Relaxed point defects in KTe2La4P3 (R-3m)

Each is one defect in a periodic cell, named by the atoms that it adds and removes. Nearby atoms may have rearranged, and its site needn't be the most stable one. Unless it was free, the lattice is the bulk crystal's, which may come from another functional.

La in place of one P atom (K7La29P20Te14, charge +2), loosely relaxed in r2SCAN:
70
Lattice="-8.8182 -7.6368 0 2.2045 -11.4552 0 0 -2.5456 18.9209" pbc="T T T"
Te -2.285 -14.035 2.314
Te -6.62 -13.925 2.301
Te -4.327 -10.203 2.305
Te -2.209 -6.359 2.34
Te -6.685 -6.407 2.44
Te -0.012 -2.464 2.448
Te 0.081 -10.216 2.468
La -6.586 -16.31 4.203
La -0.195 -12.829 4.206
La -6.42 -9.023 4.18
La -4.411 -12.719 4.333
La -2.178 -8.879 4.284
La -4.411 -5.127 4.278
La -0.031 -5.073 4.277
P -4.34 -15.236 5.987
P -6.636 -11.509 5.953
P -2.25 -11.396 5.977
P -4.401 -7.655 5.987
P 0.014 -7.616 5.996
P -2.255 -3.862 5.97
La -6.574 -19.116 7.579
La -6.578 -14.09 7.709
La -2.132 -13.894 7.704
La -4.528 -10.152 7.712
La -2.198 -6.342 7.711
La -3.989 -17.549 7.846
La -0.433 -9.938 7.817
La -0.015 -3.037 7.813
P -6.594 -16.704 9.29
P 0.171 -12.652 9.271
P -6.74 -8.833 9.288
P -4.404 -12.733 9.421
P -2.079 -16.434 9.503
P -2.356 -8.873 9.492
P 0.041 -5.238 9.521
La -4.375 -15.245 11.182
La -6.603 -11.519 11.183
La -2.261 -11.44 11.187
La -0.025 -7.675 11.206
La -4.426 -7.606 11.205
La -2.162 -3.83 11.206
La -6.606 -19.098 11.254
P -6.607 -14.016 12.845
P -2.19 -13.987 12.836
P -4.417 -10.177 12.843
P -4.409 -17.8 12.863
P -0.01 -10.2 12.853
P -2.196 -6.366 12.858
P 0.03 -2.543 12.86
La -6.606 -16.55 14.607
La -2.2 -16.543 14.589
La -4.412 -12.738 14.602
La -0.01 -12.743 14.6
La -6.61 -8.916 14.607
La -2.211 -8.921 14.607
La 0.007 -5.109 14.594
Te -6.63 -19.102 16.501
Te -4.396 -15.274 16.508
Te 0.02 -15.293 16.499
Te -6.608 -11.451 16.501
Te -2.213 -11.458 16.507
Te -4.398 -7.624 16.504
Te -0.002 -7.648 16.513
K -4.443 -17.86 18.845
K -6.627 -13.958 18.851
K -2.142 -14.011 18.852
K -4.419 -10.152 18.879
K -0.02 -10.212 18.885
K -2.187 -6.366 18.889
K 0.001 -2.543 18.873

La in place of one P atom (K7La29P20Te14, charge +4, atomic moments summing to 0.7 μB), loosely relaxed in r2SCAN:
70
Lattice="-8.8182 -7.6368 0 2.2045 -11.4552 0 0 -2.5456 18.9209" pbc="T T T"
K -4.391 -15.255 0.018
K -6.63 -11.46 0.014
K -2.179 -11.416 0.015
K -8.802 -7.667 0.013
K 0.003 -7.663 0.018
K -2.237 -3.813 0.014
Te -2.213 -6.367 2.349
Te -6.609 -14.005 2.367
Te -2.202 -13.98 2.365
Te -4.412 -10.176 2.369
Te 0.022 -10.18 2.378
Te -6.62 -6.356 2.363
Te 0.001 -2.551 2.361
La -4.411 -12.732 4.234
La 0.013 -12.739 4.234
La -6.621 -8.906 4.222
La -2.194 -8.904 4.22
La -4.401 -5.084 4.226
La -0.009 -5.1 4.233
La -6.602 -16.541 4.291
P -6.606 -11.475 6.006
P -2.184 -11.429 6.001
P -4.429 -7.626 6.011
P -2.201 -3.815 5.984
P -6.615 -19.056 6.056
P -4.427 -15.283 6.058
P 0.031 -7.641 6.065
La -4.327 -17.89 7.613
La -2.19 -14.006 7.625
La -6.595 -13.894 7.637
La -0.084 -10.238 7.62
La -2.205 -6.345 7.619
La -0.012 -2.546 7.631
La -4.409 -10.184 7.663
P -2.214 -16.537 9.417
P -4.342 -12.682 9.417
P -0.015 -12.748 9.426
P -6.608 -8.967 9.415
P -2.217 -8.866 9.405
P -0.024 -5.047 9.426
La -6.546 -11.568 11.089
La -2.152 -11.338 11.092
La -4.516 -7.64 11.1
La -2.21 -3.816 11.107
La -6.598 -19.651 11.188
La -3.945 -14.972 11.178
La -0.487 -7.338 11.169
La -6.62 -16.57 11.328
P -4.5 -17.769 12.745
P -6.614 -14.14 12.779
P 0.101 -10.115 12.782
P -2.086 -13.888 12.918
P -4.426 -10.186 12.864
P -2.35 -6.311 12.915
P 0.01 -2.699 12.93
La -4.381 -12.693 14.608
La -6.599 -8.974 14.621
La -2.27 -8.905 14.604
La -2.231 -16.491 14.663
La 0.06 -12.733 14.668
La -0.018 -5.141 14.661
La -6.609 -16.549 14.856
Te 0.007 -15.282 16.516
Te -6.614 -11.496 16.488
Te -2.187 -11.444 16.484
Te -4.43 -7.618 16.486
Te -6.559 -19.139 16.569
Te -4.385 -15.207 16.563
Te -0.072 -7.665 16.561
K -4.419 -10.18 18.901

La in place of one P atom (K7La29P20Te14, charge +6), relaxed in r2SCAN:
70
Lattice="-8.8182 -7.6368 0 2.2045 -11.4552 0 0 -2.5456 18.9209" pbc="T T T"
K -4.4 -15.239 0.028
K -6.648 -11.469 0.023
K -2.2 -11.42 0.028
K 0.029 -7.672 0.023
K -8.789 -7.641 0.028
K -4.421 -7.629 -0.001
K -2.219 -3.834 0.016
Te -6.618 -14.01 2.382
Te -2.197 -13.982 2.358
Te -4.415 -10.175 2.361
Te 0.023 -10.183 2.381
Te -2.205 -6.374 2.352
Te -6.62 -6.341 2.373
Te -0.002 -2.551 2.36
La -4.411 -12.731 4.197
La 0.012 -12.744 4.21
La -6.618 -8.9 4.19
La -2.2 -8.919 4.19
La -4.392 -5.074 4.199
La -0.021 -5.094 4.21
La -6.611 -16.546 4.287
P -6.605 -11.444 6.005
P -2.213 -11.447 5.996
P -4.401 -7.636 5.999
P -2.202 -3.814 6.008
P -6.613 -19.045 6.084
P -4.44 -15.283 6.083
P 0.037 -7.646 6.086
La -0.168 -10.264 7.548
La -4.252 -17.923 7.556
La -2.213 -14.035 7.634
La -6.601 -13.814 7.557
La -4.404 -10.176 7.644
La -2.169 -6.355 7.635
La -0.023 -2.518 7.627
P -2.225 -16.531 9.438
P -4.376 -12.724 9.435
P 0.024 -12.7 9.444
P -6.628 -8.93 9.417
P -2.2 -8.873 9.441
P 0.006 -5.099 9.457
La -6.637 -16.568 11.041
La -6.539 -11.593 11.106
La -2.118 -11.325 11.097
La -4.559 -7.624 11.099
La -2.213 -3.816 11.119
La -6.588 -19.748 11.277
La -3.871 -14.946 11.28
La -0.55 -7.313 11.292
P -4.617 -17.715 12.63
P -6.608 -14.237 12.646
P 0.196 -10.076 12.66
P -4.409 -10.182 12.858
P -2.027 -13.873 12.971
P -2.43 -6.282 12.96
P 0.024 -2.773 12.978
La -4.344 -12.651 14.645
La -6.578 -8.994 14.64
La -2.307 -8.898 14.647
La -2.237 -16.473 14.746
La 0.079 -12.728 14.734
La -0.036 -5.157 14.745
La -6.609 -16.549 14.765
Te -6.525 -19.111 16.539
Te -4.439 -15.19 16.541
Te -6.609 -11.492 16.499
Te -2.173 -11.437 16.505
Te -0.056 -7.714 16.531
Te -4.446 -7.617 16.506
Te 0.001 -15.271 16.561

La in place of one P atom (K7La29P20Te14, charge +3, atomic moments summing to 1.2 μB), loosely relaxed in r2SCAN:
70
Lattice="-8.8182 -7.6368 0 2.2045 -11.4552 0 0 -2.5456 18.9209" pbc="T T T"
Te -6.608 -13.99 2.327
Te -2.228 -14.005 2.322
Te -4.392 -10.186 2.327
Te -2.201 -6.361 2.31
Te 0.057 -10.201 2.412
Te -6.656 -6.391 2.407
Te -0.004 -2.486 2.413
La -6.599 -16.438 4.241
La -0.108 -12.769 4.221
La -6.514 -8.964 4.23
La -2.188 -8.885 4.221
La -4.39 -5.117 4.218
La -0.021 -5.089 4.221
La -4.407 -12.718 4.266
P -4.341 -15.239 5.967
P -6.622 -11.523 5.959
P -2.247 -11.413 5.974
P -4.375 -7.638 5.977
P -0.01 -7.611 5.989
P -2.225 -3.845 5.968
La -6.614 -19.103 7.713
La -6.547 -14.106 7.697
La -2.143 -13.892 7.698
La -4.534 -10.171 7.699
La -2.203 -6.348 7.702
La -3.973 -17.552 7.772
La -0.447 -9.927 7.779
La 0.009 -3.064 7.773
P -6.609 -16.679 9.31
P 0.123 -12.673 9.299
P -6.722 -8.842 9.298
P -4.41 -12.731 9.421
P -2.356 -8.862 9.473
P 0.036 -5.244 9.493
P -4.295 -4.996 9.485
La -4.377 -15.237 11.192
La -6.599 -11.499 11.19
La -2.252 -11.441 11.196
La -0.021 -7.675 11.226
La -4.427 -7.611 11.231
La -2.162 -3.821 11.22
La -6.609 -19.097 11.306
P -6.609 -14.011 12.836
P -2.193 -13.99 12.834
P -4.421 -10.185 12.842
P -4.408 -17.795 12.862
P -0.011 -10.198 12.864
P -2.206 -6.359 12.851
P 0.022 -2.557 12.867
La -6.601 -16.541 14.631
La -2.206 -16.534 14.624
La -4.409 -12.737 14.623
La -0.013 -12.735 14.628
La -6.607 -8.907 14.628
La -2.214 -8.915 14.619
La 0.012 -5.109 14.62
Te -6.622 -19.101 16.504
Te -4.401 -15.268 16.513
Te 0.018 -15.287 16.501
Te -6.609 -11.452 16.503
Te -2.214 -11.453 16.506
Te -4.4 -7.627 16.508
Te -0.006 -7.649 16.509
K -4.423 -17.843 18.859
K -6.624 -13.984 18.863
K -2.171 -13.997 18.864
K -8.811 -10.182 18.879
K -4.419 -10.166 18.878
K -0.009 -10.205 18.877
K -2.184 -6.358 18.881

La in place of one P atom (K7La29P20Te14, charge +5, atomic moments summing to 0.3 μB), loosely relaxed in r2SCAN:
70
Lattice="-8.8182 -7.6368 0 2.2045 -11.4552 0 0 -2.5456 18.9209" pbc="T T T"
K -4.394 -15.251 0.029
K -6.638 -11.455 0.024
K -2.178 -11.412 0.025
K -8.796 -7.661 0.021
K 0.01 -7.66 0.022
K -2.238 -3.813 0.018
Te -2.215 -6.375 2.349
Te -6.61 -14.011 2.368
Te -2.199 -13.984 2.36
Te -4.411 -10.181 2.365
Te 0.023 -10.184 2.374
Te -6.617 -6.36 2.361
Te -0.002 -2.56 2.36
La -4.407 -12.739 4.215
La 0.012 -12.74 4.22
La -6.62 -8.908 4.21
La -2.196 -8.916 4.21
La -4.408 -5.083 4.214
La -0.014 -5.111 4.217
La -6.603 -16.552 4.277
P -6.604 -11.483 6.007
P -2.184 -11.442 6.008
P -4.422 -7.637 6.011
P -2.203 -3.825 5.991
P -6.611 -19.07 6.058
P -4.428 -15.286 6.054
P 0.031 -7.652 6.056
La -4.322 -17.886 7.589
La -2.202 -14.024 7.608
La -6.603 -13.899 7.594
La -4.399 -10.187 7.635
La -0.091 -10.24 7.594
La -2.191 -6.358 7.611
La -0.016 -2.552 7.604
P -4.373 -12.722 9.423
P -0.007 -12.745 9.427
P -6.609 -8.96 9.405
P -2.22 -8.885 9.418
P -4.397 -5.085 9.424
P 0.006 -5.088 9.438
La -6.537 -11.557 11.087
La -2.157 -11.338 11.088
La -4.519 -7.641 11.087
La -2.21 -3.817 11.106
La -6.593 -19.7 11.165
La -3.876 -14.961 11.201
La -0.549 -7.323 11.214
La -6.629 -16.545 11.36
P -4.534 -17.754 12.72
P -6.617 -14.125 12.744
P 0.108 -10.103 12.745
P -2.055 -13.892 12.941
P -4.414 -10.179 12.865
P -2.394 -6.293 12.941
P 0.019 -2.704 12.937
La -4.361 -12.669 14.625
La -6.594 -8.968 14.626
La -2.293 -8.898 14.632
La -2.241 -16.47 14.712
La 0.072 -12.712 14.687
La -0.025 -5.133 14.695
La -6.612 -16.527 14.863
Te 0.005 -15.258 16.524
Te -6.611 -11.484 16.485
Te -2.174 -11.434 16.487
Te -4.443 -7.61 16.496
Te -6.546 -19.124 16.563
Te -4.402 -15.185 16.575
Te -0.076 -7.66 16.559
K -4.418 -10.182 18.906

La in place of one Te atom (K7La29P21Te13, charge +5), loosely relaxed in r2SCAN:
70
Lattice="-8.8182 -7.6368 0 2.2045 -11.4552 0 0 -2.5456 18.9209" pbc="T T T"
K -2.225 -11.538 0.09
K -6.553 -11.421 0.103
K -4.395 -7.65 0.1
K -2.221 -3.799 0.078
K -4.252 -15.266 0.211
K -8.772 -7.785 0.179
K -0.207 -7.512 0.504
Te -6.576 -14 2.416
Te -4.381 -10.183 2.428
Te 0.013 -10.216 2.405
Te -6.612 -6.377 2.43
Te 0.012 -2.6 2.445
Te -2.168 -13.987 2.48
Te -2.301 -6.298 2.529
La -6.612 -16.56 4.316
La -4.393 -12.724 4.327
La 0.031 -12.742 4.337
La -6.601 -8.928 4.31
La -2.195 -8.926 4.325
La 0.014 -5.108 4.342
La -4.457 -5.072 4.372
P -6.601 -19.094 6.08
P -4.418 -15.269 6.107
P -6.601 -11.458 6.089
P -2.185 -11.452 6.079
P 0.018 -7.655 6.074
P -4.403 -7.647 6.084
P -2.183 -3.82 6.101
La -4.408 -17.845 7.71
La -6.617 -14.013 7.704
La -2.178 -13.998 7.699
La -4.389 -10.181 7.705
La 0.013 -10.201 7.737
La -2.193 -6.391 7.691
La 0.014 -2.544 7.715
P -4.37 -12.712 9.486
P -6.597 -8.886 9.508
P -2.161 -8.932 9.548
P -4.383 -5.114 9.472
P 0.018 -5.113 9.495
P -6.636 -16.562 9.56
P 0.014 -12.729 9.568
La -4.372 -15.287 10.984
La -6.586 -11.418 11.04
La -2.195 -3.897 11.042
La -6.564 -19.129 11.147
La -2.233 -11.494 11.08
La -4.369 -7.639 11.085
La -0.004 -7.583 11.086
P -6.553 -13.803 12.826
P -4.358 -17.855 12.917
P -2.334 -14.115 12.85
P -4.346 -10.22 12.938
P 0.036 -2.564 12.927
P -2.161 -6.382 12.951
P 0.199 -10.279 13.335
La -6.363 -16.161 14.144
La -0.217 -13.115 14.218
La -6.469 -9.013 14.434
La -2.212 -16.644 14.615
La -4.395 -12.725 14.619
La -2.242 -8.853 14.555
La 0.019 -5.035 14.56
La 0.874 -10.586 16.121
Te -4.53 -15.47 16.549
Te 0.062 -15.17 16.541
Te -6.594 -11.4 16.529
Te -1.964 -11.507 16.6
Te -4.445 -7.71 16.553
Te 0.138 -7.734 16.578

La in place of one K atom (K6La29P21Te14, charge +2), relaxed in r2SCAN:
70
Lattice="-8.8182 -7.6368 0 2.2045 -11.4552 0 0 -2.5456 18.9209" pbc="T T T"
K -4.36 -15.197 0.002
K -2.298 -11.453 0
K -4.317 -7.639 -0.002
K -0.047 -7.557 0
K -2.256 -3.897 -0.002
La -0.002 0 -0.001
Te 0.078 -10.23 2.212
Te -6.695 -6.414 2.21
Te 0.002 -2.453 2.211
Te -6.617 -14.002 2.391
Te -2.199 -13.999 2.394
Te -4.411 -10.174 2.391
Te -2.207 -6.361 2.405
La -6.611 -16.539 4.3
La -4.408 -12.727 4.308
La 0 -12.731 4.302
La -6.611 -8.914 4.302
La -2.192 -8.92 4.29
La -4.427 -5.094 4.29
La 0.009 -5.071 4.289
P -6.613 -19.088 5.99
P -4.417 -15.299 5.997
P -2.181 -11.45 6.001
P -6.627 -11.436 6.007
P -4.409 -7.646 5.982
P 0.005 -7.634 5.979
P -2.212 -3.822 5.982
La -4.408 -17.822 7.743
La -6.619 -14 7.747
La -2.204 -14.004 7.744
La -4.403 -10.178 7.747
La 0.001 -10.182 7.738
La -2.204 -6.364 7.741
La -0.008 -2.544 7.738
P -6.614 -16.542 9.465
P -2.205 -16.544 9.46
P -4.409 -12.732 9.451
P -0.003 -12.729 9.46
P -6.615 -8.913 9.46
P -2.204 -8.906 9.47
P -0.002 -5.096 9.454
La -6.61 -19.093 11.179
La -4.414 -15.276 11.18
La -6.616 -11.457 11.184
La -2.209 -11.458 11.175
La -4.413 -7.633 11.17
La 0.005 -7.64 11.175
La -2.206 -3.818 11.181
P -4.404 -17.82 12.938
P -6.62 -14.004 12.941
P -2.208 -13.992 12.934
P -4.432 -10.185 12.918
P 0.013 -10.203 12.916
P -2.199 -6.343 12.923
P -0.001 -2.546 12.928
La -6.622 -16.564 14.63
La -2.187 -16.542 14.628
La -4.423 -12.718 14.627
La -0.007 -12.728 14.617
La -6.614 -8.909 14.62
La -2.205 -8.912 14.615
La -0.005 -5.098 14.615
Te -4.407 -15.277 16.515
Te -2.205 -11.465 16.528
Te -4.417 -7.638 16.525
Te 0.002 -7.634 16.528
Te -6.618 -19.184 16.708
Te 0.08 -15.226 16.71
Te -6.694 -11.409 16.708
K -6.568 -14.081 18.919

Te in place of one P atom (K16La64P47Te33, charge +1), relaxed in r2SCAN:
160
Lattice="-17.6364 0 0 -8.8182 -15.2735 0 -8.8182 5.0912 18.9209" pbc="T T T"
Te -8.822 -10.096 2.327
Te -13.152 -2.589 2.328
Te -4.487 -2.588 2.325
Te -24.258 -14.003 2.385
Te -19.847 -14.003 2.392
Te -15.435 -14.001 2.393
Te -11.021 -14.002 2.388
Te -22.055 -10.18 2.392
Te -17.641 -10.18 2.386
Te -13.229 -10.179 2.393
Te -19.847 -6.356 2.392
Te -15.433 -6.357 2.392
Te -11.021 -6.362 2.381
Te -6.624 -6.359 2.38
Te -17.638 -2.533 2.388
Te -8.821 -2.548 2.382
La -26.457 -12.576 4.2
La -19.98 -1.35 4.2
La -15.299 -1.349 4.2
La -22.049 -12.724 4.311
La -17.644 -12.721 4.309
La -13.236 -12.724 4.313
La -24.246 -8.886 4.315
La -19.844 -8.909 4.308
La -15.443 -8.908 4.309
La -11.039 -8.889 4.314
La -22.066 -5.109 4.315
La -17.641 -5.092 4.311
La -13.216 -5.112 4.314
La -8.824 -5.089 4.313
La -11.003 -1.272 4.317
La -6.642 -1.272 4.315
P -24.257 -11.451 6.019
P -19.846 -11.453 6.031
P -15.434 -11.453 6.031
P -11.02 -11.452 6.019
P -22.05 -7.634 6.03
P -17.64 -7.634 6.032
P -13.229 -7.636 6.031
P -8.822 -7.636 6.029
P -19.848 -3.814 6.019
P -15.428 -3.816 6.02
P -11.026 -3.817 6.029
P -6.616 -3.815 6.029
Te -17.638 -0.001 5.994
P -13.23 -0.003 6.019
P -8.82 0.001 6.03
P -4.41 -0.004 6.019
La -26.456 -10.182 7.747
La -17.639 -10.181 7.746
La -13.234 -10.171 7.748
La -19.849 -6.376 7.749
La -15.426 -6.378 7.748
La -22.047 -2.545 7.747
La -13.226 -2.545 7.746
La -11.008 1.275 7.749
La -6.63 1.275 7.75
La -22.039 -10.169 7.75
La -24.256 -6.36 7.752
La -11.02 -6.362 7.753
La -17.637 -2.674 7.818
La -8.82 -2.549 7.752
La -19.954 1.338 7.817
La -15.32 1.339 7.818
P -19.838 -1.272 9.446
P -15.433 -1.272 9.442
P -17.636 2.539 9.443
P -22.022 -12.715 9.469
P -13.251 -12.716 9.47
P -24.25 -8.91 9.454
P -19.842 -8.909 9.456
P -15.43 -8.911 9.456
P -11.024 -8.911 9.454
P -22.044 -5.093 9.454
P -17.636 -5.12 9.469
P -13.228 -5.093 9.453
P -8.818 -5.092 9.456
P -11.022 -1.271 9.454
P -6.614 -1.271 9.454
P -8.818 2.544 9.456
La -28.657 -11.444 11.182
La -24.249 -11.443 11.183
La -19.829 -11.449 11.186
La -15.442 -11.45 11.187
La -26.452 -7.635 11.171
La -22.047 -7.636 11.173
La -17.634 -7.65 11.186
La -13.222 -7.637 11.172
La -24.25 -3.821 11.171
La -19.85 -3.824 11.182
La -15.415 -3.826 11.18
La -11.017 -3.821 11.169
La -22.054 -0.007 11.183
La -17.632 -0.003 11.158
La -13.213 -0.009 11.183
La -8.816 -0.004 11.173
P -30.861 -10.185 12.882
P -26.452 -10.183 12.875
P -22.044 -10.184 12.883
P -17.635 -10.185 12.892
P -28.654 -6.365 12.881
P -24.248 -6.365 12.881
P -19.84 -6.367 12.883
P -15.427 -6.367 12.881
P -17.632 -2.553 12.87
P -13.22 -2.551 12.876
P -26.452 -2.55 12.881
P -22.045 -2.55 12.877
P -24.249 1.27 12.883
P -19.84 1.272 12.87
P -15.425 1.273 12.87
P -11.019 1.27 12.881
La -28.649 -8.909 14.605
La -24.246 -8.908 14.607
La -19.837 -8.91 14.613
La -15.424 -8.911 14.611
La -26.446 -5.093 14.601
La -22.043 -5.092 14.606
La -17.629 -5.092 14.601
La -13.215 -5.093 14.605
La -24.244 -1.279 14.605
La -19.836 -1.276 14.589
La -15.421 -1.276 14.589
La -11.013 -1.279 14.605
La -22.037 2.541 14.601
La -17.629 2.546 14.59
La -13.221 2.542 14.602
La -8.811 2.542 14.612
Te -30.855 -7.639 16.522
Te -26.451 -7.638 16.524
Te -22.045 -7.637 16.524
Te -17.633 -7.636 16.525
Te -28.652 -3.822 16.523
Te -24.248 -3.821 16.524
Te -19.839 -3.817 16.517
Te -15.425 -3.818 16.514
Te -26.449 -0.007 16.523
Te -22.036 -0.007 16.514
Te -17.632 -0.004 16.491
Te -13.224 -0.008 16.514
Te -24.242 3.814 16.524
Te -19.83 3.813 16.514
Te -15.432 3.815 16.517
Te -11.022 3.814 16.526
K -30.849 -10.181 18.901
K -26.454 -10.182 18.914
K -22.059 -10.176 18.904
K -17.636 -10.182 18.902
K -28.658 -6.365 18.919
K -24.253 -6.362 18.919
K -19.853 -6.356 18.903
K -15.42 -6.359 18.901
K -26.455 -2.547 18.919
K -22.048 -2.545 18.914
K -17.635 -2.509 18.876
K -13.225 -2.547 18.913
K -24.245 1.26 18.901
K -19.807 1.253 18.878
K -15.465 1.252 18.876
K -11.021 1.26 18.902
